Relaxed structures from a DFT study of one Li atom on free-standing graphene with a divacancy whose 4 rim atoms each carry one H

They can include metastable forms and reference structures, such as a clean host or a free molecule. Learned potentials proposed many of the starting structures, and made any amorphous part.

A slab (C70H4Li, net moment 1 μB), relaxed in r2SCAN+rVV10:
75
Lattice="14.7285 0 0 -7.3642 12.7552 0 0 0 14" pbc="T T F"
H 13.695 0.143 5.995
H -6.727 11.927 5.953
C 6.738 10.22 6.249
C 5.479 10.948 6.26
C 7.969 10.9 6.276
C 5.456 12.355 6.312
C 6.736 8.819 6.468
C 4.269 10.245 6.479
C 11.668 0.343 6.647
C 5.509 8.122 6.57
C 7.975 8.132 6.597
C 4.278 8.833 6.572
C -5.538 10.275 6.605
C 3.054 10.974 6.613
C 6.753 6.014 6.749
C 5.521 6.718 6.71
C 7.98 6.72 6.714
C 3.056 8.141 6.71
C 9.201 8.85 6.665
C 1.831 8.856 6.746
C 1.829 10.272 6.716
C 3.064 12.394 6.694
C 9.209 0.35 6.81
C 6.759 4.601 6.844
C 4.294 6.021 6.819
C 9.21 6.017 6.807
C 3.066 6.73 6.818
C 10.431 6.732 6.828
C -4.302 8.15 6.786
C 0.604 8.155 6.835
C -3.08 8.868 6.82
C -0.623 8.864 6.844
C -0.628 10.282 6.844
C 0.604 10.986 6.801
C 0.613 12.4 6.831
C 6.753 0.356 6.889
C 6.76 1.774 6.908
C 9.219 1.767 6.851
C 11.685 1.756 6.901
C 7.991 2.478 6.875
C 10.457 2.466 6.897
C 5.532 3.9 6.919
C 7.986 3.893 6.863
C 10.444 3.892 6.921
C 4.303 4.612 6.934
C 9.216 4.599 6.866
C 11.664 4.612 6.945
C -3.069 6.027 6.897
C 1.841 6.034 6.935
C -1.845 6.742 6.906
C 0.61 6.742 6.918
C -1.851 8.16 6.855
C -3.094 10.29 6.854
C -4.323 10.999 6.854
C -1.853 10.992 6.887
C -1.84 12.409 6.917
C 4.304 0.368 7.023
C 5.537 2.486 6.969
C -0.617 6.039 6.974
C 4.307 1.784 7.07
C 12.905 2.492 7.137
C -1.835 3.913 7.055
C 3.082 3.92 7.067
C -0.61 4.624 7.088
C 1.852 4.63 7.069
C -4.298 12.422 7.094
C 3.091 2.509 7.176
C 0.626 3.932 7.188
C 1.933 0.42 7.411
C 1.882 1.808 7.39
C -0.603 1.887 7.445
C 0.625 2.535 7.402
H -6.338 12.643 7.632
H 14.12 0.838 7.673
Li 6.559 11.342 8.047

A slab (C70H4Li), relaxed in r2SCAN+rVV10:
75
Lattice="14.7285 0 0 -7.3642 12.7552 0 0 0 14" pbc="T T F"
H 13.691 0.14 5.899
H -6.742 11.942 5.913
C 6.737 10.238 6.203
C 7.972 10.898 6.164
C 5.478 10.97 6.225
C 5.439 12.357 6.182
C 6.729 8.832 6.426
C 11.663 0.344 6.525
C 5.505 8.13 6.549
C 7.976 8.131 6.528
C -5.527 10.279 6.492
C 4.274 10.256 6.452
C 7.979 6.717 6.648
C 4.278 8.845 6.554
C 9.208 8.847 6.573
C 3.056 10.978 6.562
C 3.062 12.395 6.607
C 9.205 0.352 6.717
C 9.218 1.768 6.743
C 6.751 6.015 6.69
C 9.211 6.016 6.722
C 5.517 6.724 6.67
C 10.433 6.73 6.739
C -4.294 8.146 6.701
C 3.058 8.146 6.678
C -3.076 8.869 6.733
C 1.83 8.86 6.703
C 1.829 10.274 6.666
C 0.605 10.988 6.735
C 6.75 0.359 6.804
C 6.758 1.775 6.818
C 11.685 1.759 6.774
C 7.989 2.479 6.777
C 10.457 2.468 6.777
C 5.53 3.901 6.844
C 7.986 3.894 6.771
C 10.445 3.892 6.808
C 6.756 4.604 6.769
C 9.216 4.598 6.769
C 11.666 4.611 6.833
C -3.066 6.025 6.798
C 4.294 6.024 6.77
C -1.844 6.742 6.814
C 0.609 6.744 6.845
C 3.065 6.735 6.772
C -1.847 8.16 6.773
C 0.606 8.155 6.775
C -0.622 8.866 6.775
C -3.089 10.291 6.769
C -0.626 10.282 6.774
C -4.318 11.005 6.766
C -1.852 10.993 6.808
C -1.841 12.411 6.835
C 0.613 12.402 6.751
C 4.301 0.37 6.939
C 5.533 2.488 6.884
C -1.834 3.91 6.937
C 4.3 4.614 6.865
C -0.615 6.037 6.882
C 1.841 6.033 6.866
C 4.304 1.784 6.985
C 12.903 2.488 7.015
C 3.079 3.917 6.984
C -0.611 4.621 6.981
C 1.847 4.627 6.983
C -4.3 12.424 7.011
C 3.085 2.507 7.087
C 0.623 3.926 7.083
C 1.923 0.415 7.334
C 1.876 1.802 7.3
C -0.611 1.873 7.346
C 0.614 2.527 7.3
H 14.096 0.83 7.606
H -6.351 12.647 7.566
Li 7.79 9.801 8.101

A slab (C70H4Li, net moment 1 μB), relaxed in r2SCAN+rVV10:
75
Lattice="14.7285 0 0 -7.3642 12.7552 0 0 0 14" pbc="T T F"
H 13.656 0.089 5.703
H -6.732 11.925 5.922
C 5.427 12.331 6.085
C 6.745 10.225 6.234
C 5.482 10.937 6.203
C 7.973 10.886 6.2
C 11.648 0.332 6.392
C 6.739 8.829 6.473
C 4.276 10.245 6.451
C -5.543 10.271 6.544
C 3.052 10.968 6.541
C 3.049 12.385 6.545
C 11.68 1.761 6.636
C 5.513 8.13 6.59
C 7.973 8.136 6.583
C 4.283 8.836 6.59
C 9.197 8.848 6.629
C 9.198 0.348 6.668
C 9.211 1.77 6.684
C 10.446 2.473 6.693
C 6.752 6.016 6.729
C 9.206 6.018 6.744
C 5.522 6.724 6.72
C 7.978 6.721 6.685
C -4.304 8.147 6.742
C 3.061 8.144 6.73
C 1.831 8.854 6.747
C 1.826 10.268 6.676
C 0.603 10.982 6.74
C 0.608 12.399 6.734
C 6.748 0.356 6.798
C 6.755 1.773 6.813
C 7.986 2.478 6.752
C 7.983 3.894 6.765
C 10.439 3.89 6.77
C 6.756 4.603 6.791
C 9.211 4.599 6.761
C 11.665 4.607 6.829
C -3.069 6.024 6.827
C 4.297 6.025 6.831
C 3.069 6.734 6.842
C 10.43 6.731 6.77
C -1.853 8.157 6.822
C 0.605 8.153 6.834
C -3.081 8.864 6.774
C -0.623 8.862 6.821
C -3.095 10.288 6.8
C -0.629 10.279 6.8
C -4.323 10.997 6.793
C -1.855 10.989 6.829
C -1.844 12.407 6.844
C 5.534 2.485 6.902
C 12.911 2.477 6.904
C -1.836 3.907 6.933
C 5.531 3.901 6.875
C 4.305 4.613 6.919
C -0.617 6.034 6.946
C 1.843 6.036 6.948
C -1.846 6.737 6.864
C 0.611 6.74 6.921
C 4.301 0.365 6.953
C 4.307 1.782 7.007
C 3.083 3.917 7.042
C -0.612 4.617 7.027
C -4.3 12.417 7.034
C 3.09 2.504 7.119
C 0.629 3.927 7.145
C 1.856 4.63 7.063
H 14.227 0.782 7.16
C -0.588 1.853 7.196
C 1.881 1.797 7.309
C 0.633 2.527 7.291
C 1.925 0.404 7.362
H -6.325 12.615 7.642
Li 12.597 0.743 8.297

A slab (C70H4Li, net moment 1 μB), relaxed in r2SCAN+rVV10:
75
Lattice="14.7285 0 0 -7.3642 12.7552 0 0 0 14" pbc="T T F"
H 13.674 0.126 5.405
H -6.731 11.907 5.408
C 7.976 10.877 5.719
C 5.429 12.347 5.721
C 6.745 10.228 5.783
C 5.484 10.957 5.784
C 6.74 8.833 6.026
C 4.278 10.254 6.029
C 11.661 0.335 6.079
C 5.513 8.132 6.137
C 7.972 8.137 6.137
C 4.284 8.841 6.138
C -5.542 10.267 6.073
C 3.059 10.974 6.142
C 7.978 6.72 6.249
C 9.197 8.847 6.179
C 3.062 12.389 6.184
C 9.205 0.347 6.298
C 9.214 1.765 6.32
C 11.682 1.759 6.329
C 10.453 2.468 6.346
C 6.752 6.016 6.285
C 9.205 6.017 6.323
C 5.521 6.725 6.259
C 10.43 6.732 6.339
C -4.303 8.147 6.295
C 3.062 8.145 6.262
C -3.08 8.863 6.316
C 1.833 8.856 6.288
C -3.091 10.288 6.338
C 1.83 10.27 6.251
C -4.319 10.997 6.322
C 0.607 10.981 6.321
C 0.614 12.399 6.336
C 6.753 0.354 6.389
C 6.758 1.77 6.405
C 7.989 2.474 6.363
C 5.53 3.899 6.425
C 7.984 3.894 6.362
C 10.439 3.89 6.397
C 4.304 4.612 6.44
C 6.757 4.602 6.359
C 9.211 4.598 6.365
C 11.661 4.607 6.43
C -3.071 6.026 6.397
C 1.84 6.035 6.444
C 4.296 6.025 6.351
C -1.848 6.739 6.411
C 0.61 6.739 6.431
C 3.068 6.734 6.353
C -1.853 8.157 6.363
C 0.606 8.154 6.362
C -0.621 8.862 6.362
C -0.624 10.277 6.36
C -1.853 10.986 6.388
C -1.842 12.403 6.419
C 4.303 0.357 6.525
C 5.533 2.483 6.467
C -1.844 3.906 6.537
C 3.08 3.915 6.547
C -0.618 6.034 6.476
C 4.308 1.779 6.563
C 3.09 2.506 6.645
C 12.89 2.481 6.596
C -0.615 4.621 6.572
C 1.849 4.626 6.55
C -4.297 12.404 6.589
C 0.624 3.93 6.651
C 1.874 1.8 6.82
C 0.621 2.523 6.822
C 1.915 0.395 6.904
C -0.615 1.855 6.905
H 14.098 0.784 7.024
H -6.367 12.598 7.031
Li 0.771 1.34 8.595

A slab (C70H4Li, net moment 1 μB), relaxed in r2SCAN+rVV10:
75
Lattice="14.7285 0 0 -7.3642 12.7552 0 0 0 14" pbc="T T F"
Li 0.805 1.397 5.97
H 13.688 0.099 6.336
H -6.76 11.906 6.346
C 6.731 10.208 6.604
C 5.473 10.934 6.602
C 7.96 10.856 6.574
C 5.42 12.322 6.568
C 6.729 8.811 6.82
C 4.264 10.234 6.818
C 11.651 0.32 6.886
C 5.503 8.113 6.933
C 7.965 8.119 6.929
C 4.273 8.823 6.933
C -5.55 10.251 6.894
C 3.047 10.959 6.925
C 7.971 6.704 7.04
C 9.19 8.83 6.973
C 1.818 10.256 7.038
C 3.05 12.375 6.967
C 9.195 0.334 7.082
C 11.678 1.743 7.13
C 9.208 1.751 7.112
C 10.449 2.453 7.139
C 6.745 6.001 7.091
C 9.2 6.001 7.111
C 5.513 6.709 7.071
C 10.424 6.716 7.129
C -4.31 8.131 7.089
C 3.052 8.13 7.071
C 1.822 8.843 7.091
C -3.089 8.851 7.119
C -3.102 10.276 7.144
C -4.331 10.986 7.137
C 0.595 10.969 7.109
C 0.602 12.386 7.125
C 6.742 0.342 7.192
C 6.751 1.757 7.217
C 7.982 2.461 7.164
C 7.978 3.879 7.164
C 10.435 3.874 7.184
C 6.751 4.588 7.175
C 9.206 4.583 7.154
C 11.657 4.592 7.225
C -3.076 6.011 7.197
C 4.289 6.012 7.191
C -1.855 6.726 7.223
C 3.061 6.721 7.192
C -1.862 8.144 7.17
C 0.596 8.141 7.178
C -0.631 8.85 7.168
C -0.636 10.265 7.155
C -1.864 10.976 7.187
C -1.853 12.393 7.224
C 4.292 0.348 7.342
C 5.527 2.471 7.306
C -1.846 3.892 7.342
C 5.524 3.887 7.269
C 4.299 4.602 7.306
C -0.625 6.023 7.311
C 1.834 6.025 7.308
C 0.602 6.729 7.273
C 4.301 1.768 7.417
C 12.893 2.466 7.385
C 3.077 3.909 7.449
C -0.621 4.61 7.419
C -4.312 12.4 7.39
C 3.087 2.498 7.547
C 0.619 3.923 7.548
C 1.845 4.621 7.45
C 1.899 0.388 7.718
C -0.614 1.839 7.712
C 1.875 1.795 7.762
C 0.615 2.522 7.761
H 14.083 0.807 8.022
H -6.342 12.602 8.03
